Relaxed structures from a DFT study of the intrinsic stacking fault on (111) in a random diamond-cubic Si0.917Sn0.083 alloy

They can include metastable forms and reference structures, such as a clean host or a free molecule. Learned potentials proposed many of the starting structures, and made any amorphous part.

The alloy (Si132Sn12), relaxed in r2SCAN:
144
Lattice="11.7405 -6.7784 0 0 13.5568 0 1.9568 1.1297 19.212" pbc="T T T"
Si 9.828 1.166 0.239
Si 11.729 -2.24 0.329
Si 1.958 7.917 0.339
Si 9.758 7.865 0.339
Sn 7.795 -2.265 0.402
Si 1.844 1.187 0.393
Si 5.983 1.256 0.449
Si 3.944 4.52 0.397
Si 7.827 4.555 0.422
Si 5.865 7.848 0.391
Si 3.87 11.135 0.436
Si 11.783 4.527 0.468
Si 11.605 -2.366 2.691
Si 1.958 1.122 2.742
Si 4.055 4.453 2.744
Si 9.731 7.865 2.72
Si 2.011 8.078 2.703
Si 5.861 1.133 2.816
Sn 9.78 1.116 2.789
Si 7.814 4.569 2.8
Si 11.782 4.591 2.826
Si 5.866 7.902 2.777
Si 3.92 11.297 2.803
Si 7.741 -2.332 2.939
Si 11.704 -4.603 3.376
Si 9.716 -1.311 3.618
Si 5.841 -1.123 3.616
Si 3.9 2.237 3.558
Si 11.877 2.382 3.607
Si 9.785 5.648 3.584
Sn 1.949 5.662 3.558
Si 5.89 5.676 3.597
Si 7.804 8.974 3.617
Si 3.964 9.072 3.588
Si 1.991 12.457 3.604
Si 7.69 2.363 3.653
Sn 11.732 -4.663 5.925
Si 9.626 -1.057 5.946
Si 5.829 -1.133 6.005
Si 3.935 2.257 5.963
Si 7.776 2.313 6.026
Si 11.79 2.293 5.973
Si 9.76 5.607 5.991
Si 5.894 5.669 5.991
Si 7.777 9.02 6.011
Si 3.95 9.065 5.985
Si 1.999 12.383 6.011
Si 2.129 5.774 6.113
Si 9.771 1.192 6.597
Si 7.774 -2.263 6.814
Si 5.854 1.114 6.758
Si 3.993 4.506 6.809
Si 7.813 4.545 6.798
Si 11.747 4.534 6.81
Si 9.622 7.804 6.846
Si 5.846 7.907 6.813
Si 2.019 8.008 6.808
Si 3.926 11.275 6.818
Sn 11.725 -2.115 6.898
Si 2.107 1.026 6.855
Si 5.678 1.021 9.114
Si 7.805 -2.302 9.225
Si 1.954 1.111 9.239
Sn 9.924 1.053 9.156
Si 3.95 4.5 9.197
Si 11.769 4.561 9.22
Si 7.811 4.721 9.175
Si 2.054 7.945 9.177
Si 5.87 7.931 9.211
Si 9.765 7.931 9.208
Si 3.905 11.265 9.222
Si 11.764 -2.31 9.424
Si 2 5.68 9.89
Si 11.736 -4.575 10.006
Si 5.843 -1.173 10.012
Si 3.875 2.242 10.001
Sn 7.661 2.317 10.022
Si 11.946 2.333 10.043
Si 5.844 5.712 10.016
Si 9.805 5.712 10
Si 3.962 9.035 10.023
Si 7.813 9.018 10.029
Si 1.977 12.43 10.021
Si 9.774 -1.304 10.121
Si 11.704 -4.556 12.366
Si 5.837 -1.161 12.403
Si 3.934 2.194 12.372
Si 11.883 2.218 12.394
Sn 2.016 5.664 12.429
Si 5.93 5.662 12.4
Si 9.784 5.817 12.359
Si 3.986 9.048 12.399
Si 7.822 9.065 12.415
Si 1.95 12.402 12.399
Si 9.723 -1.141 12.464
Si 7.637 2.175 12.545
Si 1.96 3.21 13.07
Si 9.778 -3.397 13.231
Si 7.76 -0.07 13.234
Si 3.896 -0.043 13.179
Si 5.785 3.427 13.248
Sn 9.764 3.412 13.182
Si 7.836 6.827 13.208
Si 11.757 6.804 13.18
Si 2.044 10.144 13.2
Si 5.885 10.176 13.201
Si 11.628 0.038 13.264
Si 4.097 6.857 13.289
Si 11.723 6.907 15.54
Si 9.718 -3.378 15.614
Si 3.902 -0.052 15.555
Si 7.792 -0.049 15.59
Si 11.691 0.059 15.635
Sn 1.976 3.387 15.607
Si 5.864 3.422 15.611
Si 4.004 6.806 15.648
Si 7.837 6.781 15.598
Si 2.109 10.09 15.557
Si 5.88 10.147 15.582
Si 9.657 3.332 15.71
Si 5.848 1.128 16.225
Si 7.766 -2.283 16.386
Si 11.607 -2.19 16.399
Si 9.703 1.116 16.41
Si 7.797 4.535 16.428
Sn 11.77 4.527 16.43
Si 2.004 7.871 16.372
Si 5.919 7.931 16.438
Si 9.766 7.936 16.394
Si 3.971 11.28 16.389
Si 1.971 0.992 16.465
Si 4.04 4.606 16.489
Si 11.829 -2.332 18.733
Si 1.979 7.914 18.747
Si 7.696 11.167 18.747
Sn 5.894 1.116 18.773
Si 9.795 1.277 18.75
Si 7.845 4.583 18.805
Si 5.875 7.893 18.819
Si 9.774 7.898 18.774
Si 3.878 11.273 18.776
Si 1.929 14.637 18.831
Si 3.929 4.565 18.852
Si 11.776 4.588 18.969

The alloy (Si132Sn12), relaxed in r2SCAN:
144
Lattice="11.7405 -6.7784 0 0 13.5568 0 -1.9568 1.1297 19.2115" pbc="T T T"
Si 9.833 1.162 0.231
Si -0.01 4.54 0.309
Si 1.952 7.914 0.345
Si 9.767 7.861 0.335
Sn 7.813 -2.262 0.441
Si 1.837 1.192 0.406
Si 5.978 1.268 0.443
Si 3.937 4.524 0.401
Si 7.825 4.559 0.417
Si 5.857 7.842 0.389
Si 3.861 11.128 0.42
Si 0.039 11.299 0.468
Si -0.13 4.422 2.663
Si 9.744 7.859 2.714
Si 2.001 8.073 2.715
Si 1.947 1.133 2.76
Si 5.861 1.147 2.806
Sn 9.802 1.108 2.778
Si 4.048 4.46 2.751
Si 7.819 4.573 2.793
Si 5.856 7.89 2.771
Si 3.909 11.286 2.776
Si 0.037 11.358 2.828
Si 7.777 -2.327 2.994
Si -0.048 2.204 3.397
Si 1.986 -1.106 3.585
Si 5.826 -1.123 3.555
Si 3.896 2.248 3.569
Si 7.722 2.361 3.617
Si 9.788 5.645 3.591
Sn 1.934 5.658 3.576
Si 5.892 5.665 3.605
Si 7.808 8.944 3.587
Si 3.954 9.066 3.59
Si 0.134 9.156 3.639
Si 9.774 -1.293 3.669
Si 5.713 -1.061 5.911
Si 9.931 -1.028 6.012
Sn -0.037 2.271 5.961
Si 3.916 2.291 5.98
Si 7.839 2.293 5.974
Si 5.86 5.631 6.004
Si 9.766 5.586 6.004
Si 7.781 8.843 5.959
Si 3.922 9.046 5.991
Si 0.066 9.089 6.017
Si 1.961 12.39 5.982
Si 2.007 5.719 6.144
Si 5.879 1.163 6.629
Si 9.83 1.219 6.74
Sn 7.809 -2.273 6.794
Si 2.061 1.039 6.783
Si 3.926 4.535 6.816
Si 7.808 4.506 6.819
Si 5.817 7.868 6.794
Si 0.005 11.316 6.817
Si 3.886 11.285 6.807
Si 0.067 4.663 6.899
Si 9.659 7.775 6.87
Si 1.992 7.967 6.852
Si 1.784 1.013 9.124
Si 9.876 1.16 9.13
Sn 6.001 1.053 9.18
Si 7.85 4.553 9.224
Si 3.906 4.709 9.191
Si 5.864 7.941 9.182
Si 1.971 7.954 9.238
Si -0.008 11.283 9.222
Si 3.897 11.258 9.219
Si 0.016 4.525 9.251
Si 9.731 7.881 9.251
Si 7.846 -2.322 9.356
Si 9.795 -1.089 9.888
Si -0.053 2.232 9.968
Si 8.037 2.325 10.033
Si 9.794 5.648 10.028
Si 1.938 5.722 10.026
Si 5.895 5.721 9.995
Si 0.038 9.042 10.006
Si 3.919 9.027 10.033
Si 7.806 8.993 10.031
Si 1.937 12.381 10.022
Si 5.87 -1.314 10.107
Sn 3.745 2.316 10.052
Si 0.017 2.187 12.349
Sn 9.822 -1.109 12.427
Si 7.975 2.215 12.387
Si 9.776 5.622 12.403
Si 2.023 5.665 12.404
Si 5.873 5.825 12.356
Si 0.068 9.049 12.388
Si 7.785 9.011 12.384
Si 3.919 9.068 12.418
Si 1.928 12.392 12.408
Si 5.817 -1.147 12.457
Si 3.727 2.173 12.567
Si 9.792 -3.566 13.064
Si 3.853 -0.077 13.237
Si 1.868 3.425 13.242
Sn 5.859 3.416 13.18
Si 9.871 3.365 13.199
Si 3.928 6.832 13.212
Si 7.846 6.807 13.183
Si 1.974 10.172 13.199
Si 5.866 10.165 13.246
Si -0.015 13.513 13.175
Si 7.707 0.043 13.273
Si 0.178 6.854 13.274
Si 7.811 6.907 15.543
Sn 9.805 -3.392 15.603
Si 3.881 -0.052 15.597
Si 7.774 0.06 15.641
Si 9.934 3.31 15.552
Si 1.947 3.421 15.605
Si 0.089 6.804 15.634
Si 3.926 6.784 15.6
Si 1.97 10.146 15.585
Si 5.804 10.182 15.623
Si -0.01 13.503 15.552
Si 5.744 3.332 15.711
Si 1.933 1.128 16.226
Si 7.693 -2.19 16.4
Si 5.787 1.116 16.42
Si 9.832 1.092 16.362
Si 3.88 4.538 16.421
Sn 7.856 4.526 16.43
Si 1.999 7.929 16.433
Si 5.853 7.938 16.397
Si 0.053 11.276 16.383
Si 3.855 11.275 16.4
Si 0.126 4.606 16.485
Si 9.801 7.769 16.464
Si 7.916 -2.334 18.731
Si 9.807 1.135 18.733
Sn 1.973 1.119 18.779
Si 5.878 1.275 18.76
Si 0.016 4.564 18.847
Si 3.925 4.59 18.799
Si 1.952 7.893 18.814
Si 5.86 7.902 18.776
Si 9.759 7.854 18.83
Si 3.793 11.17 18.766
Si -0.045 11.266 18.768
Si 7.858 4.586 18.967

The alloy (Si132Sn12), relaxed in r2SCAN:
144
Lattice="11.7405 -6.7784 0 0 13.5568 0 0 -2.2595 19.2128" pbc="T T T"
Si 9.831 1.165 0.235
Si 11.729 -2.234 0.305
Si 1.949 7.912 0.344
Sn 7.805 -2.249 0.422
Si 1.844 1.191 0.395
Si 5.985 1.261 0.444
Si 3.937 4.522 0.401
Si 7.819 4.547 0.417
Si 5.853 7.84 0.375
Si 9.767 7.864 0.355
Si 3.871 11.13 0.443
Si 0.046 11.289 0.463
Si 9.743 -5.692 2.742
Si 11.615 -2.352 2.658
Si 1.959 1.136 2.745
Si 5.844 7.891 2.75
Si 1.992 8.068 2.713
Si 3.918 -2.264 2.811
Si 5.869 1.14 2.81
Sn 9.792 1.112 2.785
Si 4.051 4.458 2.752
Si 7.807 4.552 2.793
Si 0.045 11.341 2.819
Si 7.763 -2.304 2.967
Si 11.716 -4.567 3.39
Si 9.787 5.618 3.545
Si 7.776 -4.584 3.554
Si 1.978 -1.096 3.578
Si 5.835 -1.104 3.619
Si 3.914 2.242 3.563
Sn 1.941 5.655 3.58
Si 5.891 5.673 3.6
Si 3.945 9.054 3.586
Si 9.766 -1.295 3.652
Si 7.711 2.345 3.657
Si 0.127 9.142 3.655
Si 7.635 -4.479 5.908
Sn 0.132 2.347 5.94
Si 9.768 5.454 5.922
Si 1.975 -1.157 5.972
Si 5.823 -1.087 6.011
Si 9.798 -1.099 6.005
Si 3.978 2.277 5.97
Si 7.814 2.263 6.028
Si 5.863 5.66 5.999
Si 0.038 9.03 6.04
Si 3.887 9.017 5.984
Si 2.001 5.724 6.149
Si 7.804 -2.239 6.629
Si 3.896 -2.303 6.746
Sn 9.64 -5.73 6.843
Si 2.155 1.047 6.822
Si 5.885 1.162 6.797
Si 9.783 1.157 6.792
Si 3.932 4.518 6.83
Si 7.793 4.492 6.789
Si 5.801 7.906 6.816
Si 0.016 11.275 6.807
Si 0.028 4.718 6.881
Si 1.976 7.953 6.868
Si 3.721 -2.373 9.107
Sn 7.957 -2.344 9.183
Si 2.005 1.109 9.197
Si 9.812 1.169 9.209
Si 5.855 1.33 9.173
Si 3.931 4.538 9.225
Si 11.713 4.52 9.214
Si 0.084 4.553 9.221
Si 7.832 4.563 9.177
Si 5.846 7.87 9.226
Si 1.954 7.9 9.256
Si 9.796 -5.715 9.384
Si 0.034 2.273 9.863
Si 1.911 -1.151 9.986
Sn 5.695 -1.071 10.026
Si 3.893 2.321 10.026
Si 7.852 2.337 9.977
Si 5.874 5.633 10.023
Si 9.777 5.6 10.031
Si 2.012 5.651 10.024
Si 3.896 9.003 10.033
Si 0.01 9.059 10.014
Si 7.82 -4.706 10.122
Si 9.977 -1.053 10.061
Si 7.828 2.438 12.343
Si 1.973 -1.2 12.363
Si 9.92 -1.164 12.406
Si 11.73 2.245 12.394
Sn 0.051 2.263 12.409
Si 3.975 2.271 12.405
Si 9.747 5.615 12.384
Si 2.035 5.663 12.399
Si 5.874 5.677 12.412
Si 3.887 9.011 12.416
Si 7.771 -4.535 12.466
Si 5.677 -1.214 12.548
Si 0.007 -0.182 13.079
Si 5.81 -3.457 13.24
Si 3.824 0.035 13.246
Sn 7.8 0.035 13.179
Si 5.883 3.442 13.207
Si 9.798 3.417 13.186
Si 0.089 6.763 13.193
Si 3.937 6.789 13.203
Si 7.823 6.772 13.243
Si 1.939 10.126 13.182
Si 9.674 -3.351 13.261
Si 2.133 3.465 13.273
Si 9.766 3.517 15.546
Si 0.154 6.706 15.55
Si 5.839 -3.437 15.596
Si 9.736 -3.332 15.632
Sn 0.019 -0.004 15.615
Si 3.904 0.03 15.608
Si 2.042 3.414 15.633
Si 5.882 3.394 15.6
Si 3.93 6.759 15.585
Si 7.761 6.79 15.624
Si 1.945 10.115 15.559
Si 7.695 -0.051 15.707
Si 3.892 -2.264 16.23
Si 9.648 -5.581 16.404
Si 7.749 -2.27 16.406
Si 5.833 1.147 16.425
Sn 9.812 1.135 16.428
Si 0.047 4.485 16.359
Si 3.954 4.537 16.429
Si 7.811 4.546 16.404
Si 2.017 7.887 16.387
Si 5.813 7.887 16.398
Si 2.084 1.217 16.485
Si 0.014 11.155 16.474
Si 9.87 -5.723 18.737
Si 7.839 -2.108 18.745
Si 0.02 4.527 18.73
Sn 3.936 -2.276 18.781
Si 1.972 1.176 18.845
Si 5.878 1.195 18.8
Si 3.906 4.499 18.809
Si 7.82 4.507 18.786
Si 11.715 4.462 18.841
Si 5.748 7.782 18.762
Si 1.925 7.876 18.774
Si 9.815 1.194 18.966

The alloy (Si132Sn12), relaxed in r2SCAN:
144
Lattice="11.7405 -6.7784 0 0 13.5568 0 -1.9568 1.1297 19.2114" pbc="T T T"
Si 9.83 1.169 0.232
Si -0.01 4.537 0.305
Si 1.945 7.913 0.347
Si 9.762 7.869 0.349
Sn 7.807 -2.261 0.443
Si 1.857 1.187 0.401
Si 3.939 4.518 0.418
Si 7.825 4.567 0.417
Si 5.853 7.842 0.387
Si 3.86 11.127 0.432
Si 5.981 1.263 0.46
Si 0.04 11.297 0.481
Si -0.122 4.416 2.66
Si 9.735 7.871 2.734
Si 1.989 8.072 2.716
Si 1.974 1.126 2.752
Si 5.865 1.144 2.829
Sn 9.787 1.122 2.778
Si 4.055 4.451 2.769
Si 7.814 4.588 2.792
Si 5.845 7.898 2.765
Si 3.907 11.286 2.794
Si 0.035 11.355 2.84
Si 7.769 -2.315 2.992
Si -0.019 2.188 3.37
Si 9.772 -1.285 3.635
Si 1.981 -1.107 3.592
Si 5.826 -1.126 3.584
Si 3.915 2.241 3.608
Si 7.713 2.382 3.622
Sn 1.943 5.654 3.56
Si 5.889 5.679 3.61
Si 9.787 5.651 3.585
Si 7.78 8.966 3.591
Si 3.942 9.062 3.591
Si 0.12 9.15 3.643
Si 5.828 -1.14 5.935
Si 9.808 -0.973 5.948
Sn 0.113 2.19 5.902
Si 7.639 8.921 5.94
Si 3.978 2.264 6.019
Si 7.82 2.339 5.962
Si 5.858 5.641 5.992
Si 9.773 5.622 5.975
Si 3.885 9.026 5.976
Si 0.048 9.082 6.004
Si 1.996 12.376 5.974
Si 1.986 5.7 6.11
Si 7.783 0.066 6.544
Si 3.907 -0.02 6.775
Si 5.907 3.417 6.8
Si 9.799 3.382 6.771
Si 2.105 3.471 6.834
Si 7.81 6.731 6.796
Si 0.031 6.846 6.803
Si 3.944 6.811 6.812
Si 1.987 10.157 6.804
Si 5.799 10.159 6.764
Si 0.027 13.368 6.824
Sn 9.631 -3.342 6.852
Si 3.86 -0.184 9.146
Sn 7.802 0.01 9.11
Si 9.85 3.434 9.178
Si 1.841 3.473 9.174
Si 5.995 3.522 9.188
Si 0.05 6.813 9.18
Si 3.927 6.794 9.199
Si 7.858 6.809 9.187
Si 1.963 10.134 9.201
Si 5.843 10.105 9.175
Si 0.012 13.519 9.205
Si 9.779 -3.44 9.383
Si 9.921 -1.171 9.917
Si 5.755 -1.256 10.028
Si 0.011 2.211 9.996
Sn 3.913 2.231 10.004
Si 7.903 2.413 10.017
Si 1.973 5.69 9.997
Si 5.899 5.746 9.984
Si 9.793 5.666 9.995
Si 0.017 9.037 9.997
Si 3.904 9.019 10.014
Si 7.789 9.035 10.018
Si 1.916 12.359 10.017
Si 5.805 -1.143 12.415
Si 0.028 2.184 12.384
Si 7.942 2.238 12.385
Si 9.774 5.635 12.394
Si 2.016 5.66 12.397
Si 5.871 5.826 12.362
Si 7.771 9.022 12.388
Si 0.065 9.053 12.393
Si 3.907 9.065 12.418
Si 1.93 12.385 12.419
Sn 9.823 -1.119 12.458
Si 3.751 2.16 12.545
Si 9.788 -3.577 13.093
Si 3.856 -0.08 13.24
Si 7.692 0.051 13.249
Si 1.889 3.417 13.235
Sn 5.845 3.429 13.225
Si 9.858 3.372 13.186
Si 3.921 6.829 13.216
Si 7.841 6.816 13.185
Si 1.969 10.169 13.215
Si 5.852 10.174 13.236
Si -0.014 13.507 13.193
Si 0.178 6.857 13.283
Si 9.929 3.311 15.544
Si 7.812 6.914 15.546
Sn 9.804 -3.397 15.626
Si 3.884 -0.055 15.596
Si 7.768 0.061 15.626
Si 1.962 3.415 15.602
Si 0.091 6.804 15.64
Si 3.923 6.784 15.606
Si 1.967 10.143 15.598
Si 5.798 10.191 15.616
Si -0.012 13.499 15.566
Si 5.741 3.337 15.746
Si 1.94 1.123 16.225
Si 7.689 -2.187 16.398
Si 5.787 1.113 16.425
Si 9.828 1.092 16.356
Si 3.878 4.54 16.441
Sn 7.861 4.534 16.435
Si 1.999 7.925 16.445
Si 5.853 7.945 16.393
Si 0.05 11.272 16.39
Si 3.852 11.276 16.406
Si 0.137 4.602 16.481
Si 9.801 7.765 16.485
Si 7.911 -2.331 18.731
Si 9.802 1.135 18.731
Sn 1.987 1.112 18.775
Si 5.88 1.274 18.765
Si 0.024 4.56 18.846
Si 3.925 4.588 18.816
Si 1.949 7.887 18.826
Si 5.86 7.908 18.774
Si 3.79 11.17 18.769
Si -0.045 11.265 18.775
Si 9.761 7.855 18.851
Si 7.86 4.592 18.971

The alloy (Si132Sn12), relaxed in r2SCAN:
144
Lattice="11.7405 -6.7784 0 0 13.5568 0 0 -2.2595 19.2115" pbc="T T T"
Si 9.83 1.174 0.227
Si 11.733 -2.242 0.31
Si 1.945 7.912 0.349
Si 1.851 1.187 0.398
Si 3.938 4.522 0.405
Si 7.824 4.564 0.414
Si 5.851 7.84 0.382
Si 9.766 7.865 0.354
Si 3.87 11.128 0.443
Sn 7.805 -2.256 0.452
Si 5.986 1.257 0.456
Si 0.038 11.293 0.483
Si 9.744 -5.689 2.736
Si 11.622 -2.365 2.664
Si 1.968 1.124 2.746
Si 1.985 8.066 2.717
Si 3.916 -2.272 2.808
Si 5.87 1.137 2.824
Sn 9.783 1.127 2.774
Si 4.052 4.459 2.754
Si 7.811 4.582 2.789
Si 5.844 7.893 2.761
Si 0.033 11.347 2.844
Si 7.766 -2.313 3.005
Si 11.723 -4.587 3.389
Si 7.784 -4.597 3.577
Si 9.774 -1.28 3.626
Si 1.982 -1.109 3.587
Si 5.828 -1.12 3.625
Si 3.915 2.246 3.563
Si 7.707 2.38 3.629
Si 9.782 5.647 3.581
Sn 1.94 5.652 3.574
Si 5.888 5.675 3.606
Si 3.938 9.054 3.587
Si 0.118 9.142 3.654
Si 7.64 -4.651 5.921
Si 9.813 -0.961 5.934
Sn 0.113 2.204 5.93
Si 3.977 2.275 5.95
Si 1.993 -1.178 5.966
Si 5.829 -1.129 5.993
Si 7.811 2.336 5.973
Si 5.85 5.633 5.99
Si 9.76 5.617 5.965
Si 3.875 9.011 5.968
Si 0.044 9.07 6.02
Si 1.984 5.694 6.13
Si 7.81 0.071 6.584
Si 5.797 -3.431 6.736
Sn 9.606 -3.32 6.836
Si 0.016 -0.197 6.8
Si 3.881 0.034 6.76
Si 5.879 3.406 6.791
Si 9.791 3.382 6.765
Si 2.143 3.462 6.84
Si 7.798 6.721 6.799
Si 0.024 6.83 6.838
Si 3.945 6.801 6.823
Si 1.987 10.157 6.798
Si 5.85 -3.611 9.118
Si 3.724 0.099 9.127
Si 11.723 -6.82 9.172
Sn 7.969 0.077 9.155
Si 1.993 3.415 9.2
Si 5.844 3.444 9.187
Si 9.826 3.452 9.165
Si 0.075 6.783 9.229
Si 3.927 6.76 9.213
Si 7.828 6.754 9.197
Si 1.974 10.157 9.194
Si 9.785 -3.43 9.36
Si 0.045 2.227 9.836
Si 7.823 -4.576 10.044
Sn 5.71 -1.228 9.999
Si 1.91 -1.145 9.98
Si 3.911 2.294 10.016
Si 7.848 2.488 10.01
Si 2.007 5.645 10.003
Si 5.868 5.672 10.017
Si 9.781 5.672 9.97
Si 0.002 9.046 9.997
Si 3.889 8.976 10.01
Si 9.984 -1.206 10.089
Si 7.765 -4.525 12.432
Si 1.973 -1.193 12.372
Si 9.922 -1.176 12.443
Sn 0.045 2.247 12.401
Si 3.98 2.264 12.41
Si 11.733 2.251 12.396
Si 7.832 2.465 12.378
Si 9.751 5.648 12.353
Si 2.032 5.663 12.398
Si 5.867 5.681 12.421
Si 3.889 9.001 12.414
Si 5.688 -1.234 12.542
Si 0.007 -0.185 13.103
Si 5.811 -3.468 13.248
Si 3.836 0.026 13.243
Sn 7.798 0.041 13.185
Si 5.877 3.449 13.228
Si 9.808 3.447 13.18
Si 0.091 6.766 13.203
Si 3.931 6.787 13.218
Si 7.822 6.785 13.226
Si 1.945 10.127 13.183
Si 9.669 -3.365 13.277
Si 2.128 3.458 13.266
Si 9.773 3.536 15.54
Si 5.842 -3.444 15.602
Si 9.734 -3.341 15.644
Sn 0.017 -0.003 15.635
Si 3.914 0.025 15.608
Si 2.04 3.412 15.629
Si 5.878 3.398 15.614
Si 0.154 6.707 15.558
Si 3.926 6.76 15.599
Si 7.762 6.8 15.612
Si 1.948 10.116 15.562
Si 7.694 -0.052 15.716
Si 3.897 -2.265 16.232
Si 9.644 -5.58 16.418
Si 7.749 -2.273 16.415
Si 5.836 1.149 16.436
Sn 9.812 1.149 16.418
Si 0.046 4.483 16.362
Si 3.948 4.539 16.437
Si 7.811 4.558 16.395
Si 2.013 7.891 16.399
Si 5.815 7.886 16.405
Si 2.091 1.216 16.482
Si 0.02 11.157 16.484
Si 9.867 -5.722 18.748
Si 0.019 4.525 18.734
Sn 3.942 -2.277 18.781
Si 7.84 -2.113 18.757
Si 1.978 1.173 18.844
Si 5.882 1.196 18.812
Si 3.901 4.501 18.816
Si 7.818 4.519 18.776
Si 11.717 4.463 18.849
Si 5.75 7.781 18.77
Si 1.917 7.88 18.785
Si 9.814 1.205 18.958

The alloy (Si132Sn12), relaxed in r2SCAN:
144
Lattice="11.7405 -6.7784 0 0 13.5568 0 1.9568 1.1297 19.212" pbc="T T T"
Si 9.829 1.171 0.235
Si 11.735 -2.242 0.304
Sn 7.803 -2.261 0.442
Si 1.85 1.185 0.391
Si 3.939 4.519 0.414
Si 7.828 4.562 0.422
Si 5.853 7.847 0.376
Si 1.95 7.912 0.358
Si 9.761 7.869 0.354
Si 3.863 11.128 0.424
Si 5.987 1.26 0.462
Si 11.782 4.522 0.488
Si 11.624 -2.364 2.656
Si 1.966 1.123 2.74
Si 9.737 7.874 2.738
Si 1.995 8.067 2.727
Si 5.872 1.142 2.83
Sn 9.784 1.127 2.784
Si 4.053 4.455 2.763
Si 7.818 4.58 2.798
Si 11.78 4.58 2.849
Si 5.849 7.903 2.756
Si 3.909 11.289 2.787
Si 7.761 -2.315 2.992
Si 11.72 -4.586 3.377
Si 9.77 -1.291 3.612
Si 5.82 -1.123 3.594
Si 3.908 2.235 3.569
Si 11.864 2.371 3.646
Sn 1.941 5.648 3.581
Si 5.893 5.683 3.589
Si 9.787 5.655 3.588
Si 7.782 8.968 3.596
Si 3.948 9.068 3.586
Si 1.989 12.454 3.598
Si 7.711 2.378 3.655
Sn 11.848 -4.574 5.913
Si 9.805 -0.981 5.916
Si 7.643 8.927 5.95
Si 5.823 -1.136 5.95
Si 3.964 2.254 5.959
Si 7.812 2.335 6.009
Si 11.79 2.302 6.007
Si 5.856 5.648 5.963
Si 9.771 5.632 5.975
Si 3.892 9.036 5.967
Si 2.007 12.387 5.985
Si 1.982 5.688 6.141
Si 7.794 0.041 6.55
Si 3.912 0.01 6.801
Si 11.742 0.058 6.797
Si 2.127 3.441 6.848
Si 5.853 3.422 6.755
Si 9.81 3.398 6.771
Si 11.771 6.6 6.815
Si 7.799 6.732 6.797
Si 3.955 6.82 6.787
Si 1.994 10.162 6.799
Si 5.803 10.161 6.774
Sn 9.627 -3.324 6.877
Sn 7.834 -0.182 9.104
Si 5.697 3.516 9.122
Si 3.873 -0.007 9.199
Si 11.763 0.008 9.174
Si 1.964 3.375 9.21
Si 9.951 3.504 9.165
Si 3.939 6.819 9.165
Si 7.825 6.785 9.193
Si 11.769 6.774 9.189
Si 5.842 10.108 9.188
Si 2.009 10.169 9.196
Si 9.798 -3.447 9.41
Si 1.995 5.667 9.827
Si 11.774 -4.557 9.989
Si 5.712 -1.253 10.046
Si 3.897 2.249 9.999
Si 11.814 2.257 9.981
Sn 7.802 2.393 10.005
Si 5.848 5.706 9.997
Si 9.816 5.728 9.976
Si 3.92 9.016 10.001
Si 1.94 12.414 10.002
Si 9.948 -1.215 10.105
Si 7.798 9.024 10.06
Si 11.727 -4.543 12.367
Si 5.825 -1.184 12.433
Si 3.94 2.193 12.386
Si 11.857 2.213 12.369
Sn 1.983 5.651 12.392
Si 5.923 5.657 12.396
Si 9.784 5.823 12.356
Si 3.977 9.042 12.394
Si 1.949 12.406 12.398
Si 9.764 -1.118 12.464
Si 7.658 2.184 12.537
Si 7.804 9.056 12.452
Si 1.972 3.214 13.099
Si 9.784 -3.389 13.219
Si 7.769 -0.07 13.208
Si 3.893 -0.044 13.198
Si 5.798 3.423 13.244
Sn 9.769 3.423 13.217
Si 7.832 6.817 13.224
Si 11.758 6.812 13.178
Si 2.027 10.139 13.178
Si 5.869 10.163 13.238
Si 11.637 0.053 13.296
Si 4.074 6.844 13.266
Si 11.723 6.914 15.539
Si 2.098 10.086 15.54
Si 9.718 -3.372 15.605
Si 3.897 -0.053 15.571
Si 7.796 -0.05 15.573
Sn 1.977 3.391 15.631
Si 5.873 3.416 15.607
Si 3.995 6.799 15.631
Si 7.836 6.775 15.612
Si 5.873 10.142 15.61
Si 11.699 0.064 15.658
Si 9.661 3.336 15.74
Si 5.853 1.122 16.225
Si 7.768 -2.279 16.387
Si 11.6 -2.189 16.408
Si 9.701 1.112 16.42
Si 7.794 4.533 16.444
Sn 11.776 4.536 16.435
Si 2.008 7.874 16.375
Si 5.906 7.919 16.44
Si 9.765 7.941 16.394
Si 3.954 11.273 16.393
Si 1.966 0.992 16.48
Si 4.05 4.603 16.485
Si 11.823 -2.332 18.739
Si 1.979 7.917 18.745
Sn 5.901 1.114 18.775
Si 9.793 1.273 18.761
Si 3.937 4.561 18.845
Si 7.841 4.584 18.819
Si 5.86 7.886 18.821
Si 9.774 7.905 18.776
Si 7.704 11.174 18.753
Si 3.864 11.265 18.781
Si 1.927 14.633 18.847
Si 11.776 4.593 18.972
